Relaxed point defects in ZrTi2O6 (P1)

Each is one defect in a periodic cell, named by the atoms that it adds and removes. Nearby atoms may have rearranged, and its site needn't be the most stable one. Unless it was free, the lattice is the bulk crystal's, which may come from another functional.

One interstitial S atom (O96STi32Zr16, charge +5, atomic moments summing to 0.8 μB), loosely relaxed in HSE06:
145
Lattice="9.4365 -5.5436 0.0237 9.449 5.5445 0.0254 0.274 0.0124 14.9991" pbc="T T T"
O 5.863 -1.703 0.825
O 15.338 -1.692 0.788
O 10.552 3.848 0.832
O 10.514 -1.73 0.876
O 10.946 1.146 0.927
O 15.559 1.081 0.942
O 10.926 -4.407 0.958
O 6.13 1.209 1.011
O 8.235 -3.323 1.496
O 13.082 2.409 1.544
O 8.343 2.291 1.569
O 13.049 -3.145 1.651
O 8.45 -0.466 1.738
O 3.762 -0.389 1.718
O 17.869 -0.457 1.754
O 13.003 -0.489 1.917
Ti 14.597 -2.228 2.314
Ti 9.205 -2.091 2.316
Ti 9.46 3.508 2.403
Ti 4.968 -2.028 2.502
Ti 2.546 0.697 2.47
Ti 16.588 0.7 2.507
Ti 11.98 1.322 2.519
Ti 7.214 0.783 2.552
S 11.946 -1.536 2.772
O 15.359 -0.552 3.218
O 5.993 -0.477 3.235
O 1.234 -0.35 3.226
O 10.979 -0.43 3.228
O 6.106 -3.198 3.338
O 10.946 -2.772 3.277
O 6.177 2.3 3.399
O 10.839 2.485 3.36
O 12.964 -1.715 3.924
O 8.19 -4.429 4.035
O 8.532 -1.771 4.068
O 3.812 -1.734 4.09
O 8.267 1.083 4.076
O 3.436 1.18 4.108
O 12.97 1.2 4.114
O 8.507 3.762 4.091
Zr 4.857 -0.041 4.935
Zr 9.54 5.407 4.936
Zr 9.595 -0.1 5.036
Zr 14.369 0.008 4.957
Ti 7.248 -2.845 5.05
Ti 7.261 2.685 5.099
Ti 12.013 2.761 5.139
Ti 11.913 -3.021 5.32
O 15.411 -1.722 5.85
O 6.248 1.148 5.806
O 10.97 1.159 5.795
O 15.686 1.169 5.831
O 10.896 -4.424 5.876
O 6.02 -1.709 5.884
O 10.719 -1.715 5.931
O 10.732 3.848 5.937
O 8.36 -3.185 6.601
O 3.833 -0.533 6.604
O 8.553 -0.518 6.645
O 13.271 -0.546 6.56
O 8.368 2.34 6.625
O 13.102 2.349 6.645
O 13.082 -3.239 6.68
O 17.956 -0.554 6.67
Ti 4.869 -2.02 7.524
Zr 11.955 0.645 7.547
Ti 9.55 -2.052 7.604
Ti 14.324 -1.968 7.593
Zr 2.523 0.579 7.64
Zr 7.211 0.687 7.57
Zr 16.695 0.698 7.595
Ti 9.55 3.501 7.571
O 6.112 2.405 8.349
O 10.831 -3.186 8.378
O 6.107 -3.145 8.356
O 1.009 -0.454 8.399
O 5.761 -0.431 8.4
O 10.486 -0.446 8.407
O 15.206 -0.429 8.397
O 10.83 2.369 8.357
O 8.398 -1.692 9.111
O 13.116 -1.669 9.083
O 3.652 -1.645 9.057
O 8.397 3.853 9.123
O 13.009 1.115 9.244
O 8.286 -4.416 9.255
O 3.572 1.117 9.269
O 8.283 1.117 9.258
Ti 11.899 2.765 9.933
Ti 7.153 -2.787 9.972
Ti 11.889 -2.766 9.971
Ti 4.843 -0.039 10.042
Ti 9.56 -0.014 10.04
Ti 7.18 2.763 9.98
Ti 14.265 -0.018 10.074
Ti 18.991 -0.016 10.087
O 5.881 -1.664 10.749
O 10.638 3.897 10.746
O 10.623 -1.656 10.759
O 15.325 -1.666 10.783
O 10.747 -4.42 10.907
O 6.037 1.11 10.892
O 10.746 1.126 10.898
O 15.473 1.118 10.893
O 8.092 -3.175 11.586
O 12.81 -3.155 11.601
O 3.763 -0.386 11.631
O 8.492 -0.395 11.638
O 13.201 -0.389 11.643
O 8.108 2.373 11.597
O 12.819 2.378 11.563
O 17.924 -0.393 11.659
Ti 7.227 0.737 12.404
Ti 2.52 0.755 12.403
Ti 11.96 0.767 12.415
Zr 9.61 3.424 12.449
Zr 14.306 -2.156 12.514
Zr 4.833 -2.142 12.467
Zr 9.572 -2.126 12.476
Ti 16.685 0.754 12.456
O 6.06 -0.463 13.248
O 1.33 -0.435 13.247
O 10.782 -0.448 13.27
O 15.445 -0.431 13.288
O 6.176 -3.298 13.47
O 10.891 -3.298 13.531
O 6.214 2.224 13.504
O 10.912 2.262 13.497
O 8.33 -4.394 13.969
O 8.365 1.141 14.016
O 3.657 1.209 13.979
O 13.092 1.226 13.963
O 8.55 -1.664 14.225
O 3.828 -1.597 14.197
O 8.579 3.892 14.211
O 13.265 -1.633 14.267
Ti 7.291 -2.868 14.908
Ti 12.041 -2.909 14.945
Zr 14.408 0.053 14.939
Ti 7.456 2.611 14.903
Ti 12.043 2.75 14.923
Zr 9.742 -5.462 14.978
Zr 5.058 0.075 14.951
Zr 9.806 0.056 14.977

One interstitial S atom (O96STi32Zr16, charge +4), loosely relaxed in HSE06:
145
Lattice="9.4365 -5.5436 0.0237 9.449 5.5445 0.0254 0.274 0.0124 14.9991" pbc="T T T"
Zr 9.518 -0.003 0.034
O 10.495 -1.778 0.833
O 5.852 -1.663 0.83
O 15.365 -1.71 0.767
O 10.524 3.837 0.821
O 10.894 -4.439 0.911
O 15.55 1.103 0.938
O 10.927 1.165 0.937
O 6.086 1.277 1.11
O 13.097 -3.378 1.425
O 8.264 -3.322 1.495
O 8.324 2.268 1.589
O 13.05 2.466 1.56
O 17.859 -0.471 1.741
O 8.51 -0.505 1.8
O 3.724 -0.424 1.751
O 13.025 -0.316 1.919
Ti 5.258 2.779 2.03
Ti 9.359 -2.264 2.401
Ti 9.42 3.538 2.411
Ti 4.947 -1.995 2.505
Ti 2.43 0.691 2.494
Ti 16.54 0.697 2.534
Ti 11.935 1.414 2.547
Ti 7.349 0.697 2.626
S 12.166 -1.345 2.683
O 1.204 -0.438 3.22
O 11.027 -0.418 3.229
O 6.099 -3.188 3.341
O 6.015 -0.494 3.255
O 15.425 -0.506 3.255
O 10.753 -3.184 3.393
O 10.795 2.509 3.405
O 6.195 2.206 3.495
O 13.007 -1.634 3.946
O 3.477 1.177 4.036
O 8.172 -4.419 4.057
O 8.539 -1.772 4.086
O 3.815 -1.712 4.125
O 8.321 1.067 4.122
O 12.963 1.242 4.127
O 8.482 3.767 4.103
Zr 4.884 0.004 4.931
Zr 14.369 -0.005 4.924
Zr 9.515 5.429 4.939
Ti 7.247 -2.839 5.02
Zr 9.667 -0.133 5.041
Ti 11.794 -3.051 5.131
Ti 7.238 2.704 5.11
Ti 12.041 2.776 5.175
O 10.991 1.153 5.832
O 15.666 1.179 5.841
O 10.898 -4.457 5.876
O 6.029 -1.692 5.896
O 10.725 -1.746 5.913
O 15.417 -1.709 5.879
O 6.266 1.152 5.857
O 10.722 3.848 5.951
O 8.354 -3.178 6.608
O 13.063 -3.218 6.602
O 3.851 -0.506 6.605
O 13.295 -0.525 6.591
O 8.587 -0.508 6.654
O 17.954 -0.541 6.674
O 8.373 2.355 6.652
O 13.103 2.371 6.679
Ti 4.902 -1.989 7.505
Ti 14.249 -2.027 7.536
Ti 9.514 -2.054 7.609
Zr 2.541 0.634 7.611
Zr 11.974 0.645 7.581
Zr 7.245 0.696 7.587
Zr 16.654 0.687 7.585
Ti 9.577 3.505 7.554
O 10.825 -3.166 8.37
O 6.104 -3.137 8.363
O 1.029 -0.43 8.378
O 5.784 -0.425 8.412
O 10.486 -0.43 8.425
O 15.199 -0.431 8.422
O 6.11 2.412 8.363
O 10.846 2.383 8.374
O 8.388 -1.679 9.115
O 13.096 -1.659 9.069
O 3.685 -1.631 9.072
O 8.413 3.873 9.139
O 8.282 -4.405 9.239
O 3.593 1.144 9.253
O 8.288 1.143 9.288
O 13.015 1.128 9.277
Ti 11.947 2.776 9.932
Ti 7.137 -2.783 9.972
Ti 11.873 -2.746 9.964
Ti 4.835 -0.027 10.034
Ti 18.985 -0.006 10.036
Ti 7.177 2.781 9.964
Ti 9.572 0.008 10.055
Ti 14.29 -0.031 10.063
O 10.667 3.918 10.718
O 5.893 -1.654 10.77
O 15.313 -1.667 10.792
O 10.611 -1.633 10.765
O 10.749 -4.409 10.859
O 6.024 1.116 10.913
O 10.74 1.15 10.924
O 15.487 1.118 10.881
O 8.094 -3.169 11.581
O 12.802 -3.14 11.574
O 3.753 -0.384 11.604
O 8.477 -0.373 11.648
O 17.93 -0.381 11.642
O 8.093 2.385 11.614
O 12.835 2.391 11.585
O 13.197 -0.387 11.657
Ti 7.192 0.744 12.427
Ti 2.487 0.753 12.356
Ti 11.968 0.765 12.433
Ti 16.704 0.763 12.44
Zr 9.636 3.427 12.384
Zr 14.291 -2.16 12.515
Zr 4.837 -2.104 12.495
Zr 9.547 -2.084 12.482
O 1.318 -0.424 13.22
O 6.016 -0.419 13.288
O 10.775 -0.431 13.288
O 15.454 -0.43 13.266
O 6.175 -3.275 13.481
O 10.881 -3.286 13.474
O 6.218 2.241 13.517
O 10.914 2.287 13.481
O 3.634 1.213 13.893
O 8.317 -4.39 13.962
O 13.088 1.223 13.99
O 8.343 1.109 14.067
O 8.528 -1.658 14.228
O 3.801 -1.566 14.209
O 8.594 3.889 14.166
O 13.26 -1.631 14.275
Ti 12.007 -2.913 14.909
Ti 7.279 -2.846 14.944
Zr 14.446 0.05 14.918
Ti 7.51 2.633 14.87
Ti 12.013 2.75 14.923
Zr 9.705 -5.478 14.961
Zr 4.93 0.102 14.997

One interstitial S atom (O96STi32Zr16, charge +3, atomic moments summing to 0.9 μB), loosely relaxed in HSE06:
145
Lattice="9.4365 -5.5436 0.0237 9.449 5.5445 0.0254 0.274 0.0124 14.9991" pbc="T T T"
Zr 4.653 0.186 0.05
O 15.35 -1.673 0.697
O 10.517 -1.786 0.838
O 5.844 -1.66 0.836
O 10.527 3.83 0.826
O 10.854 -4.467 0.912
O 10.918 1.148 0.946
O 15.543 1.115 0.951
O 6.115 1.26 1.122
O 3.659 2.022 1.256
O 8.245 -3.304 1.504
O 8.309 2.309 1.62
O 13.048 2.446 1.559
O 17.859 -0.457 1.734
O 3.719 -0.473 1.772
O 8.523 -0.487 1.796
O 13.055 -0.337 1.926
Ti 5.249 2.908 2.131
Ti 9.38 -2.253 2.384
Ti 9.441 3.565 2.412
Ti 4.936 -2.004 2.502
Ti 2.448 0.696 2.453
Ti 16.552 0.697 2.529
Ti 11.929 1.387 2.538
Ti 7.331 0.709 2.598
S 12.219 -1.382 2.687
O 11.044 -0.472 3.193
O 1.204 -0.436 3.218
O 6.03 -0.514 3.252
O 15.436 -0.525 3.257
O 6.098 -3.196 3.361
O 10.757 -3.171 3.384
O 10.805 2.498 3.408
O 6.171 2.14 3.581
O 13.013 -1.615 3.99
O 3.485 1.203 4
O 8.176 -4.421 4.057
O 8.545 -1.77 4.081
O 3.825 -1.7 4.132
O 8.33 1.069 4.123
O 12.968 1.24 4.122
O 8.486 3.766 4.114
Zr 14.378 0.01 4.928
Zr 4.914 0.056 4.896
Zr 9.522 5.427 4.938
Ti 7.245 -2.828 4.997
Zr 9.674 -0.128 5.019
Ti 11.802 -3.054 5.143
Ti 7.246 2.677 5.097
Ti 12.046 2.784 5.16
O 10.998 1.148 5.825
O 15.674 1.189 5.845
O 10.913 -4.467 5.875
O 6.042 -1.679 5.89
O 10.726 -1.749 5.914
O 15.421 -1.709 5.888
O 6.276 1.141 5.905
O 10.735 3.851 5.95
O 8.365 -3.173 6.607
O 13.071 -3.213 6.591
O 3.878 -0.481 6.576
O 8.602 -0.503 6.637
O 13.303 -0.505 6.591
O 17.959 -0.535 6.677
O 8.387 2.348 6.668
O 13.11 2.383 6.672
Ti 4.904 -1.971 7.476
Ti 14.283 -2.018 7.509
Ti 9.52 -2.053 7.591
Zr 2.555 0.612 7.617
Zr 11.968 0.649 7.584
Zr 7.269 0.674 7.611
Zr 16.663 0.699 7.588
Ti 9.566 3.504 7.556
O 10.828 -3.165 8.354
O 6.1 -3.121 8.356
O 1.025 -0.421 8.381
O 5.779 -0.413 8.423
O 10.483 -0.419 8.432
O 15.206 -0.425 8.418
O 6.11 2.416 8.368
O 10.847 2.39 8.375
O 3.654 -1.6 9.037
O 8.367 -1.658 9.095
O 13.092 -1.634 9.058
O 8.405 3.875 9.138
O 8.277 -4.391 9.244
O 13.011 1.144 9.278
O 3.585 1.167 9.251
O 8.283 1.151 9.312
Ti 11.882 -2.728 9.931
Ti 11.951 2.797 9.928
Ti 7.132 -2.762 9.964
Ti 18.974 -0.014 10.043
Ti 7.167 2.78 9.97
Ti 4.842 -0.008 10.052
Ti 9.57 0.003 10.082
Ti 14.279 -0.036 10.061
O 10.651 3.912 10.72
O 15.297 -1.671 10.786
O 5.878 -1.643 10.774
O 10.593 -1.636 10.754
O 10.719 -4.404 10.859
O 5.998 1.134 10.937
O 15.48 1.118 10.871
O 10.724 1.157 10.943
O 8.08 -3.157 11.578
O 12.774 -3.126 11.557
O 3.735 -0.38 11.591
O 13.189 -0.385 11.646
O 17.917 -0.385 11.642
O 8.068 2.387 11.627
O 12.831 2.403 11.593
O 8.469 -0.375 11.659
Ti 2.46 0.758 12.346
Ti 11.975 0.767 12.438
Ti 16.69 0.769 12.418
Zr 9.627 3.396 12.399
Zr 14.285 -2.201 12.514
Zr 4.825 -2.072 12.518
Zr 9.57 -2.122 12.487
Ti 7.206 0.744 12.479
O 1.313 -0.455 13.205
O 15.446 -0.437 13.227
O 10.779 -0.457 13.276
O 5.996 -0.403 13.318
O 6.15 -3.282 13.487
O 10.853 -3.344 13.489
O 6.199 2.224 13.55
O 10.904 2.26 13.499
O 3.635 1.224 13.83
O 8.289 -4.39 13.959
O 13.079 1.214 13.995
O 8.347 1.114 14.063
O 8.528 -1.664 14.224
O 3.78 -1.553 14.227
O 8.595 3.874 14.174
O 13.256 -1.63 14.256
Zr 9.693 -5.478 14.921
Ti 12.058 -2.943 14.937
Ti 7.268 -2.836 14.95
Zr 14.48 0.04 14.895
Ti 7.466 2.659 14.941
Ti 12.026 2.75 14.928
Zr 9.795 0.005 15.009

One interstitial S atom (O96STi32Zr16, charge +2), relaxed in HSE06:
145
Lattice="9.4365 -5.5436 0.0237 9.449 5.5445 0.0254 0.274 0.0124 14.9991" pbc="T T T"
Ti 11.798 -2.853 0.032
Ti 7.158 2.689 0.044
Ti 7.01 -2.884 0.082
Zr 9.406 0.139 0.093
Ti 11.881 2.731 0.126
O 5.811 -1.726 0.846
O 10.536 -1.72 0.833
O 15.3 -1.739 0.832
O 10.587 3.848 0.848
O 10.899 -4.435 0.896
O 6.254 1.075 0.939
O 15.652 1.069 0.924
O 10.952 1.119 0.962
O 8.391 2.27 1.514
O 8.282 -3.225 1.587
O 13.037 -3.216 1.557
O 13.052 2.346 1.618
O 3.74 -0.41 1.707
O 13.194 -0.426 1.721
O 17.894 -0.448 1.727
O 8.46 -0.447 1.822
Ti 9.52 -2.101 2.44
Ti 14.274 -2.089 2.443
Ti 2.487 0.733 2.44
Ti 4.811 -2.064 2.487
Ti 7.182 0.728 2.539
Ti 11.951 0.701 2.523
Ti 16.68 0.699 2.507
Ti 9.596 3.433 2.455
O 1.256 -0.465 3.178
O 15.418 -0.456 3.225
O 10.798 -3.153 3.342
O 5.956 -0.458 3.256
O 10.724 -0.468 3.261
O 6.116 2.383 3.32
O 6.08 -3.146 3.352
O 10.827 2.386 3.376
O 3.445 1.149 4.036
O 8.178 -4.407 4.077
O 8.519 -1.752 4.129
O 3.777 -1.738 4.106
O 13.231 -1.742 4.084
O 8.201 1.142 4.1
O 12.921 1.142 4.105
O 8.532 3.793 4.058
Ti 7.179 -2.802 4.917
Ti 11.91 -2.799 4.909
Zr 4.836 -0.011 4.919
Zr 9.61 -0.046 4.927
Zr 14.358 -0.022 4.927
Ti 7.234 2.736 4.929
Zr 9.612 5.491 4.878
Ti 11.934 2.703 4.994
O 10.895 -4.345 5.775
O 15.493 -1.667 5.814
O 6.204 1.195 5.789
O 10.938 1.185 5.83
O 15.681 1.215 5.829
O 6.024 -1.661 5.885
O 10.767 -1.653 5.947
O 10.755 3.867 5.898
O 13.085 -3.225 6.516
O 8.397 -3.089 6.637
O 3.856 -0.511 6.636
O 13.326 -0.494 6.637
O 18.034 -0.488 6.635
O 8.373 2.402 6.599
O 13.09 2.359 6.646
O 8.633 -0.439 6.697
Ti 14.258 -2.09 7.381
Zr 2.46 0.688 7.426
Ti 4.856 -2.04 7.462
Ti 9.582 -1.969 7.524
Zr 7.175 0.718 7.482
Zr 11.938 0.688 7.543
Zr 16.781 0.809 7.507
Ti 9.552 3.526 7.476
O 6.152 2.409 8.306
O 6.128 -3.12 8.363
O 10.881 -3.103 8.372
O 1.049 -0.392 8.362
O 5.811 -0.435 8.414
O 15.364 -0.377 8.375
O 10.835 2.404 8.392
O 10.505 -0.345 8.594
O 13.349 -1.832 8.943
O 3.715 -1.729 9.09
O 8.423 3.882 9.114
O 8.311 -4.353 9.249
O 8.447 -1.605 9.174
O 3.585 1.045 9.165
O 12.98 0.998 9.304
O 8.218 1.209 9.251
Ti 12.087 -3.011 9.878
Ti 7.231 -2.736 9.925
Ti 14.469 -0.066 9.876
Ti 11.894 2.829 9.947
Ti 7.126 2.851 9.892
Ti 19.045 0.007 10.047
Ti 4.895 -0.118 10.057
Ti 9.405 0.207 10.094
S 11.804 -0.765 10.747
O 10.673 3.995 10.732
O 5.886 -1.696 10.773
O 15.241 -1.633 10.77
O 10.832 -4.456 10.853
O 5.997 1.083 10.903
O 15.481 1.077 10.914
O 10.748 -1.882 11.086
O 10.348 1.538 11.172
O 8.088 -3.156 11.581
O 12.945 -3.23 11.551
O 3.767 -0.442 11.628
O 8.475 -0.393 11.64
O 17.938 -0.375 11.639
O 12.786 2.321 11.578
O 7.908 2.464 11.602
O 12.974 -0.525 11.791
Ti 2.538 0.725 12.433
Ti 16.69 0.757 12.434
Zr 9.565 3.346 12.37
Zr 4.838 -2.203 12.503
Ti 7.209 0.753 12.459
Zr 14.381 -2.26 12.587
Ti 11.715 0.985 12.623
Zr 9.428 -2.225 12.766
O 1.331 -0.457 13.208
O 6.056 -0.497 13.247
O 15.481 -0.487 13.236
O 10.657 -0.397 13.333
O 6.178 -3.346 13.529
O 10.975 -3.276 13.492
O 6.171 2.124 13.61
O 10.893 2.333 13.621
O 8.462 -4.229 13.902
O 3.665 1.191 13.945
O 8.4 1.225 13.93
O 13.068 1.235 14
O 3.846 -1.62 14.218
O 13.299 -1.648 14.226
O 8.559 3.911 14.172
O 8.459 -1.558 14.358
Zr 9.728 -5.504 14.937
Zr 14.449 0.059 14.949
Zr 5.053 0.107 14.953

One interstitial S atom (O96STi32Zr16, charge +1, atomic moments summing to 0.8 μB), relaxed in HSE06:
145
Lattice="9.4365 -5.5436 0.0237 9.449 5.5445 0.0254 0.274 0.0124 14.9991" pbc="T T T"
Ti 7.154 2.681 0.039
Ti 7.01 -2.878 0.072
Zr 9.412 0.125 0.08
Ti 11.865 2.709 0.106
O 5.803 -1.732 0.849
O 10.544 -1.734 0.831
O 15.302 -1.745 0.842
O 10.579 3.83 0.848
O 10.886 -4.431 0.894
O 6.248 1.074 0.947
O 15.652 1.065 0.919
O 10.941 1.116 0.97
O 13.037 -3.216 1.546
O 8.377 2.274 1.531
O 8.276 -3.226 1.585
O 13.035 2.349 1.627
O 3.728 -0.411 1.716
O 13.195 -0.432 1.708
O 17.887 -0.448 1.734
O 8.46 -0.452 1.818
Ti 9.529 -2.111 2.431
Ti 2.473 0.74 2.439
Ti 4.805 -2.076 2.493
Ti 14.274 -2.102 2.453
Ti 7.188 0.721 2.539
Ti 11.96 0.697 2.511
Ti 16.67 0.704 2.509
Ti 9.585 3.427 2.47
O 1.247 -0.464 3.181
O 10.728 -0.475 3.249
O 15.411 -0.46 3.226
O 10.799 -3.161 3.347
O 5.954 -0.461 3.259
O 6.109 2.374 3.336
O 6.076 -3.153 3.354
O 10.818 2.378 3.385
O 3.45 1.147 4.035
O 8.176 -4.411 4.076
O 8.517 -1.76 4.123
O 3.776 -1.744 4.114
O 13.229 -1.748 4.081
O 8.202 1.139 4.102
O 12.919 1.135 4.103
O 8.527 3.789 4.075
Ti 7.192 -2.807 4.936
Ti 11.914 -2.808 4.93
Zr 4.84 -0.006 4.924
Zr 9.621 -0.05 4.915
Zr 14.349 -0.035 4.932
Zr 9.615 5.498 4.891
Ti 7.227 2.725 4.956
Ti 11.936 2.695 4.997
O 10.915 -4.356 5.788
O 15.48 -1.678 5.835
O 6.219 1.18 5.803
O 10.945 1.172 5.84
O 15.675 1.201 5.826
O 6.015 -1.67 5.89
O 10.757 -1.669 5.927
O 10.747 3.855 5.889
O 13.095 -3.2 6.539
O 8.377 -3.108 6.623
O 3.848 -0.498 6.637
O 13.309 -0.49 6.636
O 18.032 -0.486 6.641
O 8.373 2.396 6.613
O 13.088 2.372 6.643
O 8.622 -0.452 6.666
Ti 14.256 -2.055 7.443
Ti 4.84 -2.027 7.462
Ti 9.56 -1.977 7.524
Zr 2.482 0.721 7.466
Zr 7.196 0.7 7.51
Zr 16.743 0.775 7.523
Ti 9.57 3.526 7.469
Zr 11.936 0.678 7.564
O 6.145 2.412 8.316
O 6.105 -3.124 8.358
O 10.86 -3.103 8.361
O 1.064 -0.39 8.36
O 5.784 -0.409 8.417
O 15.308 -0.38 8.369
O 10.841 2.414 8.378
O 10.496 -0.358 8.556
O 13.252 -1.778 8.968
O 3.701 -1.69 9.093
O 8.377 -1.617 9.099
O 8.443 3.882 9.101
O 8.31 -4.369 9.24
O 3.573 1.109 9.206
O 12.991 1.08 9.291
O 8.226 1.16 9.274
Ti 12.001 -2.914 9.922
Ti 7.193 -2.738 9.923
Ti 14.439 -0.001 9.932
Ti 7.181 2.821 9.878
Ti 11.911 2.815 9.937
Ti 19.047 0.009 10.041
Ti 4.861 -0.058 10.051
Ti 9.449 0.111 10.115
O 15.325 -1.625 10.698
O 10.667 3.971 10.726
O 5.883 -1.665 10.758
O 10.814 -4.422 10.855
O 10.409 -1.751 10.855
O 5.966 1.135 10.935
O 15.515 1.119 10.896
S 11.887 -0.852 11.014
O 10.386 1.448 11.122
O 12.921 -3.213 11.591
O 8.076 -3.147 11.572
O 3.761 -0.418 11.622
O 17.96 -0.37 11.634
O 12.783 2.352 11.596
O 7.934 2.465 11.615
O 8.415 -0.376 11.663
O 13.377 -0.369 11.708
Ti 2.532 0.739 12.44
Ti 16.732 0.764 12.441
Zr 9.603 3.324 12.376
Zr 4.856 -2.175 12.494
Zr 14.462 -2.227 12.486
Ti 7.196 0.766 12.466
Ti 11.807 0.91 12.593
Zr 9.436 -2.2 12.718
O 1.324 -0.463 13.205
O 6.033 -0.487 13.256
O 15.572 -0.499 13.254
O 10.67 -0.426 13.365
O 6.178 -3.343 13.521
O 10.98 -3.251 13.455
O 6.153 2.138 13.62
O 10.914 2.279 13.589
O 8.472 -4.238 13.901
O 8.387 1.219 13.946
O 3.618 1.142 13.981
O 13.068 1.186 14.024
O 13.326 -1.677 14.167
O 3.843 -1.648 14.216
O 8.581 3.884 14.173
O 8.45 -1.569 14.338
Zr 0.294 0.022 14.922
Zr 14.478 0.019 14.936
Ti 12.094 -2.833 14.996
Zr 5.042 0.099 14.969

One interstitial S atom (O96STi32Zr16), relaxed in HSE06:
145
Lattice="9.4365 -5.5436 0.0237 9.449 5.5445 0.0254 0.274 0.0124 14.9991" pbc="T T T"
Ti 11.873 -2.768 0.175
O 5.864 -1.727 0.828
O 15.298 -1.704 0.838
O 10.59 3.83 0.841
O 10.597 -1.651 0.923
O 6.238 1.117 0.883
O 10.941 1.124 0.909
O 15.685 1.114 0.934
O 10.981 -4.436 1.003
O 8.362 -3.229 1.547
O 8.348 2.333 1.545
O 13.074 2.314 1.539
O 13.096 -3.228 1.659
O 3.762 -0.451 1.736
O 8.457 -0.421 1.738
O 13.181 -0.42 1.745
O 17.931 -0.412 1.761
Ti 4.828 -2.109 2.422
Ti 9.571 3.434 2.445
Ti 9.55 -2.101 2.479
Ti 14.305 -2.083 2.476
Ti 2.514 0.692 2.519
Ti 7.208 0.731 2.484
Ti 11.916 0.728 2.489
Ti 16.684 0.735 2.509
O 1.27 -0.475 3.23
O 5.982 -0.444 3.218
O 15.439 -0.448 3.228
O 6.108 -3.141 3.319
O 10.702 -0.441 3.254
O 6.123 2.389 3.328
O 10.829 2.373 3.34
O 10.813 -3.16 3.376
O 8.193 -4.387 4.068
O 3.797 -1.767 4.072
O 13.242 -1.756 4.099
O 8.506 -1.734 4.091
O 3.473 1.13 4.1
O 8.2 1.141 4.056
O 12.922 1.149 4.064
O 8.518 3.791 4.075
Ti 7.188 -2.795 4.938
Zr 4.879 -0.06 4.915
Zr 14.311 -0.053 4.892
Zr 0.147 -0.03 4.886
Zr 9.601 -0.028 4.93
Ti 7.239 2.705 4.937
Ti 11.93 -2.828 4.975
Ti 11.983 2.688 4.964
O 10.926 -4.377 5.818
O 6.21 1.172 5.775
O 10.962 1.161 5.807
O 15.626 1.202 5.756
O 10.729 3.831 5.842
O 6.01 -1.682 5.874
O 10.733 -1.687 5.862
O 15.472 -1.681 5.875
O 8.378 2.319 6.531
O 8.349 -3.174 6.576
O 13.089 -3.163 6.593
O 3.818 -0.492 6.613
O 8.573 -0.51 6.63
O 13.312 -0.491 6.608
O 17.986 -0.526 6.619
O 13.074 2.388 6.602
Ti 14.308 -2.037 7.43
Zr 16.622 0.723 7.45
Ti 9.615 3.448 7.358
Ti 4.806 -2.008 7.525
Ti 9.553 -2.032 7.471
Zr 2.474 0.691 7.52
Zr 7.186 0.661 7.506
Zr 11.962 0.68 7.536
O 6.07 -3.146 8.315
O 10.893 -3.066 8.282
O 1.001 -0.488 8.31
O 6.085 2.362 8.316
O 10.833 2.371 8.324
O 5.765 -0.451 8.379
O 10.515 -0.429 8.401
O 15.261 -0.414 8.4
O 13.2 -1.601 9.025
O 8.339 3.666 8.986
O 8.427 -1.753 9.087
O 3.642 -1.657 9.101
O 8.172 -4.522 9.209
O 8.249 1.021 9.225
O 3.616 1.14 9.186
O 13.027 1.127 9.236
Ti 9.132 5.096 9.813
Ti 7.163 -2.795 9.937
Ti 11.96 -2.613 9.892
Ti 9.556 -0.059 10.023
Ti 14.304 -0.025 9.999
Ti 7.035 2.586 9.994
Ti 11.853 2.727 9.963
Ti 4.764 -0.077 10.052
S 10.849 -4.619 10.567
O 5.873 -1.672 10.714
O 10.612 -1.663 10.745
O 10.52 3.733 10.736
O 15.324 -1.707 10.76
O 6.058 1.105 10.872
O 10.79 1.062 10.866
O 15.473 1.108 10.904
O 8.14 2.362 11.54
O 8.007 -3.08 11.582
O 12.779 -3.101 11.602
O 13.21 -0.383 11.613
O 17.878 -0.416 11.623
O 12.83 2.391 11.571
O 3.853 -0.362 11.671
O 8.513 -0.394 11.652
O 10.27 -4.039 11.911
Ti 11.983 0.761 12.434
Zr 4.87 -2.121 12.464
Zr 9.619 -2.143 12.547
Zr 14.293 -2.122 12.545
Ti 7.29 0.769 12.453
Ti 16.68 0.807 12.459
Ti 2.526 0.864 12.644
Zr 9.578 3.391 12.554
O 1.396 -0.486 13.324
O 6.104 -0.43 13.265
O 10.789 -0.447 13.276
O 15.485 -0.402 13.265
O 6.206 -3.273 13.522
O 6.277 2.317 13.465
O 10.959 2.263 13.499
O 10.977 -3.232 13.832
O 8.404 -4.314 13.947
O 8.444 1.25 13.941
O 13.119 1.215 13.955
O 3.784 1.277 14.016
O 3.859 -1.612 14.207
O 8.564 3.976 14.241
O 8.574 -1.608 14.252
O 13.303 -1.573 14.262
Zr 9.772 -5.401 15.008
Ti 7.379 -2.847 15.003
Zr 5.058 0.044 14.991
Zr 9.741 0.087 14.999
Zr 14.464 0.121 15
Ti 7.377 2.738 15.007
Ti 12.101 2.722 15.005
